Relaxed structures from a DFT study of interstitial Mg at the perfect basal screw dislocation in GaN (P63mc)

They can include metastable forms and reference structures, such as a clean host or a free molecule. Learned potentials proposed many of the starting structures, and made any amorphous part.

The defect in the dipole's cell (Ga288MgN288, charge +2), relaxed in r2SCAN:
577
Lattice="16.6421 -15.5336 1.5917 16.5744 15.5336 -1.592 0 0 12.7345" pbc="T T T"
N 23.262 7.481 -0.729
Ga 10.376 8.055 -0.599
Ga 21.424 8.128 -0.551
N 21.406 4.924 -0.474
N 12.216 7.431 -0.461
N 21.439 10.067 -0.507
Ga 12.24 10.632 -0.451
Ga 12.217 5.483 -0.419
Ga 17.72 5.524 -0.369
N 17.74 7.466 -0.43
Ga 15.898 8.092 -0.404
N 15.913 10.038 -0.386
Ga 17.746 10.692 -0.396
N 15.896 4.861 -0.339
N 17.751 12.638 -0.31
Ga 15.915 13.265 -0.268
N 12.198 2.255 -0.205
N 17.702 2.275 -0.217
Ga 15.864 2.916 -0.192
N 21.411 -0.293 0.048
Ga 17.701 0.33 0.025
N 15.899 -0.327 0.088
Ga 12.231 0.312 0.157
N 3.863 2.286 0.226
Ga 29.747 2.901 0.245
Ga 15.917 -2.278 0.275
N 12.243 -2.921 0.374
Ga 21.486 -2.279 0.414
N 10.426 -0.324 0.365
Ga 10.412 -2.265 0.522
N 25.971 2.358 0.515
N 10.401 -5.494 0.645
Ga 7.606 2.906 0.57
N 7.609 4.856 0.627
Ga 26.045 5.516 0.629
Ga 23.318 -4.865 0.728
N 23.315 -2.891 0.781
Ga 24.165 3.04 0.835
Ga 6.704 -4.827 0.922
N 24.18 4.938 0.897
Ga 24.199 8.114 0.851
N 27.035 -5.528 0.992
N 6.696 -2.879 0.958
Ga 9.441 5.478 0.976
N 9.434 7.43 0.976
Ga 27.073 -2.349 1.141
N 27.125 -0.424 1.145
Ga 20.468 5.563 1.12
N 20.496 7.494 1.056
Ga 13.143 8.067 1.138
N 13.159 10.012 1.145
Ga 20.507 10.703 1.102
Ga 4.862 -2.255 1.175
N 9.389 2.246 1.235
N 13.144 4.848 1.192
N 18.647 4.887 1.226
Ga 14.973 5.499 1.243
N 14.984 7.445 1.188
Ga 18.653 8.118 1.155
N 18.67 10.059 1.185
Ga 14.99 10.671 1.209
N 28.902 -2.958 1.257
Ga 6.648 0.361 1.324
N 20.434 2.303 1.25
Ga 18.593 2.947 1.35
N 14.996 12.621 1.308
Ga 18.671 13.28 1.289
N 4.846 -0.308 1.403
N 14.959 2.263 1.418
Ga 13.122 2.904 1.376
N 32.555 -0.319 1.507
Ga 1.163 0.336 1.509
Ga 28.865 0.289 1.474
N 18.626 -0.323 1.636
Ga 20.385 0.371 1.556
Ga 14.977 0.316 1.668
Mg 25.713 0.818 1.734
N 15.003 -13.264 1.762
Ga 18.683 -12.604 1.776
N 13.164 -0.33 1.764
N 28.795 2.253 1.836
N 18.693 -10.653 1.93
Ga 15.008 -10.034 1.942
N 15.003 -2.915 1.884
Ga 13.164 -2.277 1.939
Ga 18.679 -2.279 1.879
Ga 9.443 0.319 1.948
Ga 4.795 2.935 1.856
N 13.163 -10.683 2.016
Ga 20.531 -10.015 2.015
N 14.999 -8.085 2
Ga 18.69 -7.439 2.016
N 18.697 -5.484 1.995
Ga 15.003 -4.864 1.985
N 20.531 -2.891 1.999
N 6.59 2.25 2.039
Ga 27.033 3.005 2.049
N 20.531 -8.063 2.109
Ga 13.162 -7.447 2.063
N 13.166 -5.502 2.069
Ga 20.535 -4.858 2.076
N 9.461 -8.077 2.233
Ga 9.473 -4.844 2.248
N 9.465 -2.899 2.155
N 26.971 4.896 2.225
Ga 6.66 5.489 2.21
Ga 24.242 -7.458 2.336
N 24.257 -5.494 2.335
Ga 24.309 -2.325 2.413
N 7.635 -5.476 2.491
Ga 7.644 -2.243 2.539
N 23.154 2.355 2.501
Ga 23.241 5.558 2.511
N 23.26 7.487 2.464
Ga 26.113 -4.9 2.58
N 24.469 -0.418 2.592
N 10.385 4.842 2.603
Ga 10.377 8.052 2.583
Ga 21.421 8.131 2.636
N 26.131 -2.949 2.709
N 21.4 4.929 2.71
N 12.218 7.43 2.721
N 21.437 10.07 2.676
Ga 12.238 10.639 2.734
N 3.931 -2.886 2.766
N 7.692 -0.304 2.759
Ga 22.929 0.505 2.82
Ga 10.371 2.899 2.825
Ga 21.318 3.014 2.797
N 15.898 4.861 2.845
Ga 12.218 5.483 2.764
Ga 17.721 5.525 2.818
N 17.741 7.467 2.754
Ga 15.898 8.094 2.779
N 15.913 10.04 2.795
Ga 17.746 10.693 2.787
Ga 29.804 -2.288 2.875
N 17.751 12.639 2.872
Ga 15.916 13.268 2.913
Ga 3.911 0.351 3.043
N 12.199 2.255 2.978
N 17.708 2.275 2.971
Ga 15.867 2.915 2.994
N 2.091 -0.307 3.071
N 29.778 -0.332 3.062
Ga 31.614 0.317 3.109
N 21.331 -0.317 3.215
Ga 17.711 0.329 3.218
N 17.758 -13.252 3.346
N 15.905 -0.325 3.276
Ga 12.231 0.312 3.342
Ga 15.928 -12.618 3.366
N 3.861 2.285 3.408
Ga 29.747 2.906 3.433
N 15.929 -10.668 3.522
Ga 17.768 -10.022 3.527
N 17.763 -2.904 3.482
Ga 15.917 -2.276 3.46
N 10.427 -0.324 3.549
N 21.459 -10.647 3.608
Ga 12.259 -10.015 3.631
N 17.765 -8.071 3.602
Ga 15.924 -7.446 3.591
N 15.928 -5.495 3.581
Ga 17.764 -4.86 3.576
N 12.243 -2.921 3.558
Ga 21.474 -2.296 3.596
N 12.232 -8.078 3.667
Ga 21.464 -7.442 3.716
N 21.472 -5.481 3.69
Ga 12.241 -4.865 3.666
Ga 10.412 -2.265 3.705
N 25.907 2.17 3.663
Ga 10.394 -7.436 3.813
N 10.4 -5.492 3.83
Ga 7.605 2.905 3.752
N 7.608 4.853 3.81
Ga 26.03 5.528 3.841
N 23.3 -8.088 3.901
Ga 23.315 -4.869 3.911
N 23.305 -2.898 3.964
Ga 24.195 8.122 4.042
Ga 6.702 -4.826 4.106
N 6.696 -2.878 4.141
Ga 25.532 0.203 4.072
Ga 24.15 2.97 4.063
N 24.18 4.886 4.079
N 27.039 -5.533 4.176
Ga 9.441 5.474 4.158
N 9.434 7.426 4.158
N 20.497 7.491 4.242
Ga 20.471 5.56 4.314
Ga 13.144 8.066 4.319
Ga 18.654 8.117 4.34
N 13.162 10.012 4.325
Ga 20.508 10.702 4.287
N 28.902 -2.946 4.446
Ga 4.862 -2.255 4.358
Ga 27.083 -2.32 4.366
N 9.389 2.245 4.419
N 20.449 2.301 4.442
N 13.146 4.846 4.374
N 18.651 4.884 4.411
Ga 14.974 5.498 4.427
N 14.985 7.444 4.37
N 18.672 10.058 4.367
Ga 14.994 10.67 4.392
Ga 6.648 0.36 4.507
Ga 18.604 2.943 4.539
N 15.007 12.619 4.492
Ga 18.673 13.28 4.471
N 4.845 -0.308 4.584
N 14.96 2.262 4.602
Ga 13.123 2.902 4.56
N 32.552 -0.316 4.675
Ga 1.162 0.336 4.685
Ga 28.882 0.314 4.696
N 27.135 -0.406 4.787
N 18.644 -0.318 4.834
Ga 20.416 0.37 4.774
N 14.997 -13.266 4.944
N 13.165 -0.33 4.948
Ga 14.978 0.316 4.853
Ga 18.681 -12.604 4.958
N 28.788 2.264 5.012
Ga 4.794 2.934 5.039
N 18.692 -10.654 5.113
Ga 15.009 -10.032 5.127
N 15.003 -2.915 5.069
Ga 13.164 -2.277 5.123
Ga 18.678 -2.276 5.066
Ga 9.442 0.319 5.131
N 13.166 -10.68 5.196
Ga 20.53 -10.016 5.198
N 14.999 -8.083 5.184
Ga 18.689 -7.439 5.2
N 18.695 -5.484 5.179
Ga 15.002 -4.865 5.17
N 20.526 -2.89 5.187
N 6.589 2.25 5.222
Ga 26.958 2.881 5.222
N 20.53 -8.064 5.293
Ga 13.162 -7.447 5.254
N 13.166 -5.502 5.255
Ga 20.533 -4.859 5.262
N 9.464 -2.899 5.339
N 9.453 -8.071 5.423
Ga 9.472 -4.843 5.434
N 26.96 4.829 5.38
Ga 6.659 5.485 5.394
Ga 24.24 -7.466 5.518
N 24.254 -5.506 5.515
Ga 24.312 -2.345 5.594
N 24.561 -0.401 5.614
N 23.264 7.468 5.648
N 7.633 -5.471 5.677
Ga 7.644 -2.244 5.724
N 23.171 2.326 5.724
Ga 23.253 5.532 5.701
Ga 26.111 -4.922 5.762
N 10.385 4.841 5.787
Ga 10.38 8.041 5.765
Ga 21.427 8.123 5.821
N 26.122 -2.986 5.898
N 3.933 -2.886 5.949
N 7.691 -0.304 5.942
N 21.408 4.915 5.896
Ga 12.219 5.479 5.946
N 12.221 7.424 5.903
N 17.743 7.464 5.938
N 21.439 10.064 5.86
Ga 12.242 10.632 5.915
Ga 10.371 2.898 6.009
Ga 21.343 2.994 5.997
N 15.899 4.86 6.028
Ga 17.723 5.522 6.002
Ga 15.901 8.09 5.962
N 15.918 10.035 5.977
Ga 17.75 10.69 5.971
Ga 29.819 -2.281 6.062
Ga 23.067 0.481 6.144
N 17.76 12.636 6.055
Ga 15.928 13.266 6.096
N 2.093 -0.306 6.247
Ga 3.913 0.351 6.224
N 12.199 2.254 6.161
N 17.71 2.275 6.155
Ga 15.869 2.915 6.177
N 29.838 -0.329 6.254
Ga 31.65 0.323 6.294
N 21.406 -0.311 6.416
Ga 17.713 0.33 6.404
N 17.758 -13.252 6.528
Ga 15.928 -12.617 6.548
N 15.907 -0.326 6.461
Ga 12.231 0.312 6.525
Ga 26.145 0.269 6.536
Ga 15.917 -2.277 6.644
N 3.861 2.285 6.592
Ga 29.742 2.908 6.612
N 15.93 -10.668 6.704
Ga 17.769 -10.022 6.71
N 12.243 -2.921 6.742
N 17.762 -2.905 6.667
N 10.426 -0.324 6.732
N 21.458 -10.649 6.791
Ga 12.235 -10.044 6.809
N 12.225 -8.095 6.85
N 17.766 -8.071 6.785
Ga 15.924 -7.446 6.775
N 15.929 -5.496 6.765
Ga 17.764 -4.86 6.76
Ga 21.478 -2.295 6.778
N 26.006 2.226 6.841
Ga 21.463 -7.444 6.9
N 21.471 -5.483 6.874
Ga 12.241 -4.864 6.851
Ga 10.412 -2.265 6.89
Ga 7.605 2.905 6.936
Ga 10.395 -7.437 7
N 10.4 -5.493 7.014
N 7.608 4.854 6.995
Ga 26.046 5.499 7.008
N 23.298 -8.094 7.084
Ga 23.314 -4.872 7.088
N 23.301 -2.901 7.129
Ga 24.201 8.109 7.222
Ga 6.702 -4.825 7.293
N 6.696 -2.878 7.326
Ga 24.212 2.931 7.255
N 24.2 4.862 7.265
Ga 9.441 5.473 7.343
N 9.434 7.424 7.343
N 27.045 -5.549 7.356
N 20.499 7.485 7.425
Ga 4.862 -2.255 7.543
Ga 27.083 -2.343 7.529
Ga 20.476 5.553 7.496
Ga 13.146 8.06 7.501
Ga 18.657 8.113 7.524
N 13.168 10.003 7.505
Ga 20.51 10.699 7.471
N 28.91 -2.955 7.625
N 9.389 2.246 7.602
N 20.449 2.293 7.628
N 13.145 4.846 7.559
N 18.653 4.882 7.595
Ga 14.975 5.495 7.61
N 14.988 7.441 7.554
N 18.673 10.055 7.552
Ga 15 10.664 7.574
Ga 6.647 0.36 7.69
Ga 13.123 2.902 7.743
Ga 18.609 2.94 7.723
N 15.021 12.61 7.672
Ga 18.675 13.278 7.657
N 4.844 -0.308 7.767
N 14.959 2.262 7.784
N 27.196 -0.414 7.88
N 32.58 -0.318 7.859
Ga 1.18 0.338 7.869
Ga 28.958 0.299 7.888
N 18.653 -0.32 8.014
Ga 14.978 0.315 8.036
Ga 20.43 0.362 7.958
N 15.001 -13.261 8.127
Ga 18.682 -12.604 8.14
N 13.165 -0.33 8.131
Ga 18.682 -2.277 8.249
N 28.819 2.251 8.206
Ga 4.795 2.935 8.222
N 18.692 -10.653 8.296
Ga 15.006 -10.033 8.308
N 15.003 -2.917 8.253
Ga 13.164 -2.277 8.307
Ga 9.441 0.319 8.315
N 13.163 -10.68 8.378
Ga 20.531 -10.016 8.382
N 14.999 -8.084 8.367
Ga 13.16 -7.454 8.434
Ga 18.69 -7.439 8.384
N 13.165 -5.507 8.437
N 18.696 -5.484 8.363
Ga 15.002 -4.867 8.354
Ga 20.535 -4.858 8.446
N 20.53 -2.89 8.37
N 6.589 2.25 8.406
Ga 26.997 2.899 8.412
N 20.531 -8.065 8.477
N 9.464 -2.9 8.523
N 9.459 -8.09 8.602
Ga 9.472 -4.845 8.618
N 24.512 -0.413 8.629
N 26.976 4.84 8.567
Ga 6.66 5.487 8.579
Ga 24.237 -7.472 8.699
N 24.248 -5.515 8.692
Ga 24.308 -2.307 8.748
N 23.267 7.462 8.828
N 7.634 -5.48 8.859
Ga 26.103 -4.938 8.93
Ga 7.644 -2.243 8.908
N 23.176 2.329 8.9
Ga 23.263 5.521 8.875
N 26.11 -3.007 9.044
N 10.385 4.842 8.972
Ga 10.378 8.045 8.95
Ga 21.43 8.119 9.003
N 21.441 10.061 9.044
N 3.935 -2.889 9.134
N 7.691 -0.304 9.126
N 21.412 4.913 9.08
Ga 12.218 5.481 9.13
N 12.22 7.427 9.087
N 17.742 7.463 9.121
Ga 15.9 8.089 9.147
Ga 12.252 10.614 9.097
Ga 29.836 -2.298 9.241
Ga 10.37 2.899 9.193
Ga 21.353 2.991 9.176
N 15.898 4.859 9.212
Ga 17.722 5.521 9.184
N 15.917 10.034 9.164
Ga 17.75 10.69 9.155
N 17.759 12.635 9.241
Ga 23.086 0.463 9.263
N 12.198 2.255 9.345
N 17.707 2.273 9.336
Ga 15.926 13.264 9.284
N 2.098 -0.307 9.437
N 29.891 -0.348 9.435
Ga 26.122 0.27 9.386
Ga 3.916 0.352 9.411
Ga 15.868 2.914 9.359
Ga 31.685 0.322 9.478
N 15.908 -0.326 9.642
N 21.408 -0.305 9.602
Ga 17.715 0.328 9.583
N 17.761 -13.25 9.712
Ga 15.93 -12.614 9.731
Ga 12.229 0.312 9.708
Ga 15.919 -2.278 9.828
N 3.863 2.286 9.776
Ga 29.752 2.905 9.802
N 15.929 -10.666 9.887
Ga 17.769 -10.021 9.894
N 15.929 -5.497 9.948
Ga 17.765 -4.86 9.943
N 12.243 -2.924 9.925
N 17.765 -2.905 9.851
N 10.425 -0.324 9.915
N 21.459 -10.648 9.975
Ga 12.246 -10.04 9.995
N 12.231 -8.094 10.035
N 17.766 -8.07 9.969
Ga 15.924 -7.447 9.958
Ga 12.24 -4.868 10.033
Ga 21.483 -2.286 9.959
N 26.008 2.203 10.002
Ga 21.464 -7.443 10.084
N 21.471 -5.483 10.058
Ga 10.412 -2.265 10.073
Ga 7.605 2.906 10.121
Ga 10.396 -7.444 10.179
N 10.4 -5.498 10.196
N 7.609 4.855 10.179
Ga 26.051 5.501 10.19
N 23.3 -8.09 10.271
Ga 23.315 -4.871 10.263
N 23.305 -2.906 10.298
Ga 24.222 2.931 10.41
N 24.204 4.866 10.449
Ga 24.203 8.113 10.399
N 27.042 -5.541 10.539
Ga 6.704 -4.828 10.474
N 6.696 -2.88 10.509
Ga 9.441 5.477 10.527
N 9.434 7.43 10.528
Ga 27.096 -2.419 10.63
N 20.497 7.487 10.606
Ga 4.862 -2.255 10.727
N 27.226 -0.473 10.74
N 13.144 4.848 10.743
Ga 20.472 5.555 10.672
N 14.986 7.442 10.738
Ga 13.145 8.06 10.689
Ga 18.655 8.115 10.706
N 13.164 10.004 10.697
N 18.672 10.057 10.737
Ga 20.509 10.7 10.653
N 28.926 -2.978 10.8
N 9.389 2.246 10.786
N 20.443 2.297 10.805
N 18.65 4.883 10.778
Ga 14.974 5.496 10.793
Ga 14.995 10.666 10.759
Ga 18.673 13.279 10.842
Ga 6.648 0.361 10.875
Ga 13.121 2.904 10.926
Ga 18.603 2.942 10.902
N 15.007 12.613 10.857
N 4.845 -0.308 10.954
Ga 28.97 0.289 11.025
N 14.957 2.262 10.967
N 32.581 -0.321 11.057
Ga 1.181 0.337 11.06
Ga 20.424 0.366 11.127
N 18.65 -0.319 11.197
Ga 14.975 0.315 11.216
N 15.011 -13.263 11.315
Ga 18.683 -12.603 11.325
N 13.162 -0.33 11.313
N 15.002 -2.917 11.435
Ga 18.685 -2.277 11.433
N 28.802 2.233 11.388
Ga 4.795 2.936 11.407
N 18.693 -10.652 11.48
Ga 15.009 -10.034 11.494
N 18.699 -5.482 11.546
Ga 15.002 -4.867 11.536
Ga 13.163 -2.277 11.489
Ga 9.442 0.319 11.499
N 13.168 -10.684 11.567
Ga 20.531 -10.015 11.566
N 15 -8.085 11.551
Ga 13.161 -7.453 11.618
Ga 18.691 -7.438 11.567
N 13.165 -5.506 11.621
Ga 20.539 -4.854 11.629
N 20.538 -2.884 11.556
N 6.59 2.251 11.59
Ga 26.969 2.868 11.596
N 20.532 -8.064 11.662
N 9.465 -2.9 11.706
N 9.461 -8.088 11.786
Ga 9.474 -4.845 11.799
N 26.973 4.828 11.752
Ga 6.661 5.491 11.762
Ga 24.239 -7.46 11.885
N 24.251 -5.496 11.881
Ga 24.283 -2.354 11.929
N 24.482 -0.454 11.918
N 7.636 -5.477 12.041
Ga 23.249 5.549 12.04
Ga 26.109 -4.915 12.118
Ga 7.644 -2.244 12.091
N 23.171 2.363 12.064
N 26.125 -2.967 12.216
Ga 26.264 -0.1 12.245
N 10.385 4.843 12.155
N 3.933 -2.888 12.318
N 7.692 -0.304 12.31
Ga 21.334 3.004 12.348
Ga 29.816 -2.297 12.427
Ga 23.063 0.509 12.392
Ga 10.37 2.9 12.377
N 2.095 -0.308 12.628
N 29.844 -0.344 12.614
Ga 3.913 0.352 12.597
Ga 31.652 0.318 12.662
N 17.765 -13.251 12.898
Ga 15.935 -12.615 12.918
N 17.763 -2.906 13.031
N 15.931 -10.667 13.073
Ga 17.77 -10.021 13.078
Ga 15.925 -7.447 13.142
N 15.929 -5.497 13.132
Ga 17.765 -4.861 13.125
N 21.46 -10.647 13.159
Ga 12.24 -10.043 13.178
N 12.23 -8.094 13.218
N 17.766 -8.07 13.153
N 21.476 -5.48 13.242
Ga 12.241 -4.865 13.216
Ga 21.466 -7.441 13.267
Ga 10.397 -7.438 13.361
N 23.302 -8.085 13.454
